Relaxed crystal structures

Mn4As3Te (Cmmm), relaxed in r2SCAN:
{"group": "Cmmm", "cell": {"a": 10.754, "b": 7.619, "c": 3.806}, "sites": [["Te", "2a", 0, 0, 0], ["As", "2b", 0.5, 0, 0], ["As", "4f", 0.25, 0.25, 0.5], ["Mn", "4g", 0.2595, 0, 0], ["Mn", "4j", 0, 0.2696, 0.5]]}

Mn4GeAs3 (Pm-3m), relaxed in r2SCAN:
{"group": "Pm-3m", "cell": {"a": 5.199}, "sites": [["Ge", "1a", 0, 0, 0], ["As", "3c", 0, 0.5, 0.5], ["Mn", "1b", 0.5, 0.5, 0.5], ["Mn", "3d", 0.5, 0, 0]]}

Mn2BiTe (P-6m2), relaxed in r2SCAN:
{"group": "P-6m2", "cell": {"a": 4.073, "c": 6.833}, "sites": [["Mn", "2g", 0, 0, 0.2576], ["Bi", "1c", "1/3", "2/3", 0], ["Te", "1f", "2/3", "1/3", 0.5]]}

Mn2BiTe (Pmma), relaxed in r2SCAN:
{"group": "Pmma", "cell": {"a": 6.244, "b": 4.172, "c": 7.501}, "sites": [["Mn", "2a", 0, 0, 0], ["Mn", "2d", 0, 0.5, 0.5], ["Te", "2e", 0.25, 0, 0.3346], ["Bi", "2f", 0.25, 0.5, 0.8352]]}
